Crystal record: TiRhAl (P63/mmc)

TiRhAl was derived from TiPdAl (P63/mmc; itself a constructed crystal) by replacing Pd by Rh.

Method
The geometry is from r2SCAN (our DFT code, 500 eV cutoff) under symmetry constraints. Single-point runs followed with RPA@r2SCAN (VASP). Values from the hybrid HSE06 (our DFT code) and PBEsol (our DFT code) follow a separate relaxation.

Computing times, on virtual CPUs of a shared Intel Xeon server
Method | k-points | One run
r2SCAN (our DFT code) | 9×9×7 | 82 s on 1 CPU
PBEsol (our DFT code) | 9×9×7 | 40 s on 1 CPU
r2SCAN+rVV10 (our DFT code) | 9×9×7 | 45 s on 1 CPU
HSE06 (our DFT code) | 7×7×6 | 1.7 min on 2 CPUs
HISS (our DFT code) | 7×7×6 | 2.5 min on 2 CPUs
RPA@r2SCAN (VASP) | n/a | not given
One run is the wall time to compute the 6-atom cell from scratch, at fixed geometry with those k-points, plus any analysis of its bands, orbitals and charges, which differs between methods. The RPA's time for a cell covers about twenty starts of its program, on the primitive cell and several k-meshes, which count as one run.

A machine-learned potential finds that this structure, once disturbed, distorts and gains at least 29 meV per atom. The RPA's numerical error is about 5 meV per atom in a crystal with a clear gap and 15 in one without, or at times three times that, so it doesn't resolve smaller differences. HSE06 tends to make a metal's bands too wide and its moments too large, so a GGA is often nearer to measurement. The density of states is a broadened average over interpolated bands, and can be 20% or more from the value at the Fermi level itself.

Properties
Formation energy (eV/atom): r2SCAN gives −0.828, HSE06 gives −0.915, PBEsol gives −0.782, RPA@r2SCAN gives −0.765
Volume per atom (Å³): r2SCAN gives 14.64, HSE06 gives 14.53, PBEsol gives 14.42
Bulk modulus (GPa): HSE06 gives 176, PBEsol gives 173
Density of states at E_F (states/eV per atom): r2SCAN gives 0.65, HSE06 gives 0.49, PBEsol gives 0.69
Shear modulus (GPa): PBEsol gives 54
Debye temperature from elasticity (K): PBEsol gives 389

It has no band gap in r2SCAN, and the states at the Fermi level are mainly Ti d and Rh d. It has none in HSE06 or HISS either.

Stability
At 0 K, r2SCAN finds it unstable, with imaginary vibration at the zone centre (down to 43i cm⁻¹).

Structure
data_TiRhAl
_symmetry_space_group_name_H-M 'P63/mmc'
_symmetry_Int_Tables_number 194
_cell_length_a 4.408
_cell_length_b 4.408
_cell_length_c 5.221
_cell_angle_alpha 90
_cell_angle_beta 90
_cell_angle_gamma 120
loop_
_atom_site_label
_atom_site_fract_x
_atom_site_fract_y
_atom_site_fract_z
Al1 0.6667 0.3333 0.25
Ti1 0 0 0
Rh1 0.3333 0.6667 0.25